Relaxed surfaces of Na2SnGeP2 (Pm)

Miller indices refer to the conventional cell with roughly a = 6.6 Å, b = 3.8 Å, c = 5.7 Å, beta = 90.2°. A slab's termination, or an adsorbate's site, needn't be the most stable one. Unless it was free, the lattice is the bulk crystal's, which may come from another functional.

A (001) slab (6 Ge, 12 Na, 12 P and 6 Sn atoms), relaxed in r2SCAN+rVV10 with the first 16 atoms held:
36
Lattice="7.4942 0 0 3.7471 6.5097 0 0 0 32.0835" pbc="T T F"
Na 5.621 3.369 13.011
Na 9.368 3.369 13.011
Na 3.747 0.039 13.164
Na 7.494 0.039 13.164
Sn 3.747 2.302 15.574
Sn 7.494 2.302 15.574
Ge 5.621 5.6 15.652
Ge 9.368 5.6 15.652
P 3.747 4.573 16.819
P 7.494 4.573 16.819
P 1.874 1.148 16.9
P 5.621 1.148 16.9
Na 5.621 3.435 18.765
Na 9.368 3.435 18.765
Na 3.747 0.105 18.919
Na 7.494 0.105 18.919
Na 3.747 4.799 7.974
Sn 7.494 2.175 9.729
Sn 3.747 2.231 9.849
Ge 5.619 5.561 10.091
Ge 9.369 5.561 10.091
P 7.494 4.444 11.093
P 1.869 1.131 11.23
P 5.626 1.131 11.23
P 3.747 4.48 11.228
Sn 3.747 2.393 21.35
Sn 7.494 2.374 21.388
Ge 5.599 5.705 21.502
Ge 9.389 5.705 21.502
P 7.494 4.661 22.624
P 1.878 1.258 22.726
P 5.616 1.258 22.726
P 3.747 4.649 22.656
Na 5.62 3.505 24.427
Na 9.368 3.505 24.427
Na 3.747 0.234 24.558

A (010) slab (8 Ge, 16 Na, 16 P and 8 Sn atoms), relaxed in r2SCAN+rVV10:
48
Lattice="8.6396 0 0 -1.0716 8.6718 0 0 0 29.8084" pbc="T T F"
P 2.697 1.762 7.48
Na 2.529 7.82 7.599
Ge 2.511 3.965 7.931
Na 0.173 1.106 8.821
Na 4.822 5.513 9.14
Sn 4.646 2.161 9.18
P 4.804 8.508 9.191
P 0.613 3.955 9.406
Sn 0.132 6.426 9.629
P 6.717 6.308 11.08
Na 2.667 7.813 11.092
P 2.983 1.892 11.187
Na 7.13 3.313 11.176
Ge 2.285 4.184 11.233
Ge 6.063 8.639 11.221
Na 0.856 1.105 12.947
Sn 4.73 2.173 13.046
Na 4.63 5.481 13.043
Sn -0.051 6.451 12.965
P 0.721 3.993 13.061
P 4.524 8.403 13.097
P 6.799 6.32 14.841
Na 7.215 3.363 14.903
Ge 2.285 4.275 14.892
Na 2.359 7.699 14.906
Ge 6.069 8.611 14.916
P 3.015 1.984 14.968
P 0.74 4.067 16.711
P 4.505 8.329 16.747
Na 0.846 1.145 16.765
Sn 4.804 2.115 16.843
Sn -0.125 6.509 16.762
Na 4.64 5.44 16.861
Ge 2.279 4.303 18.587
P 6.767 6.228 18.621
Na 2.274 7.649 18.632
Ge 6.069 8.52 18.575
P 2.933 1.973 18.728
Na 7.522 3.477 18.717
Sn 4.988 2.091 20.18
P 4.397 8.29 20.403
P 1.02 4.173 20.617
Sn -0.21 6.496 20.628
Na 1.038 1.178 20.668
Na 3.957 5.442 20.988
Ge 6.295 8.301 21.878
Na 7.384 3.484 22.21
P 6.481 6.098 22.328

A (001) slab (3 Ge, 6 Na, 6 P and 3 Sn atoms), relaxed in r2SCAN+rVV10 with the first 8 atoms held:
18
Lattice="3.7471 0 0 0 6.5097 0 0 0 31.9298" pbc="T T F"
Na 1.874 3.141 13.011
Na 0 6.471 13.164
Sn 0 4.208 15.574
Ge 1.874 0.91 15.652
P 0 1.937 16.819
P 1.874 5.362 16.9
Na 1.874 3.075 18.765
Na 0 6.405 18.919
Na 0 1.718 7.873
Sn 0 4.303 9.665
Ge 1.874 0.947 9.963
P 0 2.039 11.035
P 1.874 5.375 11.07
Sn 0 4.158 21.229
Ge 1.874 0.79 21.35
P 0 1.858 22.447
P 1.874 5.27 22.593
Na 1.874 2.977 24.145

A (11-1) slab (5 Ge, 10 Na, 10 P and 5 Sn atoms), relaxed in r2SCAN+rVV10 with the first 6 atoms held:
30
Lattice="6.8673 0 0 -1.9825 7.2448 0 0 0 26.4928" pbc="T T F"
P 6.684 0.03 13.053
Na 0.477 6.006 13.099
Na 1.596 2.351 13.208
P 5.759 3.518 13.166
Ge 4.694 1.377 13.44
Sn 3.636 4.942 13.42
P 3.111 0.861 7.286
Na 4.74 3.226 7.275
P 2.17 4.561 7.442
Na 3.797 6.968 7.497
Sn 1.031 2.28 7.793
Ge 0.536 6.043 7.975
Na 3.648 1.006 10.235
Na 2.571 4.618 10.29
P -0.158 5.905 10.258
P 1 2.146 10.396
Ge 6.736 0.057 10.626
Sn 5.717 3.522 10.575
Na 0.423 0.144 15.847
P 4.664 1.358 15.876
Na -0.479 3.689 15.944
P 3.701 4.925 15.996
Ge 2.705 2.741 16.193
Sn 1.482 6.267 16.504
P 2.74 2.804 18.616
Ge 0.804 4.17 18.706
Sn 1.689 0.49 18.847
Na 5.348 1.5 18.772
Na 4.476 5.128 18.825
P 1.76 6.264 19.168

A (10-1) slab (4 Ge, 8 Na, 8 P and 4 Sn atoms), relaxed in r2SCAN+rVV10 with the first 12 atoms held:
24
Lattice="3.7471 0 0 0 8.7377 0 0 0 31.6457" pbc="T T F"
Sn 0 2.607 11.697
Na 1.874 8.39 13.353
P 1.874 2.602 13.455
Ge 1.874 4.972 13.871
P 0 4.977 15.426
Na 0 2.057 15.661
Sn 0 7.506 15.984
Na 1.874 4.551 17.64
P 1.874 7.5 17.742
Ge 1.874 1.133 18.158
P 0 1.137 19.713
Na 0 6.956 19.949
Sn 0 5.607 7.671
Na 1.874 3.159 8.925
P 1.874 6.621 8.963
Ge 1.874 0.185 9.626
P 0 0.062 11.179
Na 0 5.899 11.287
Sn 0 3.643 20.32
Na 1.874 0.5 22.082
P 1.874 3.64 22.099
Ge 1.874 6.121 22.087
P 0 6.952 23.313
Na 0 4.301 24.066
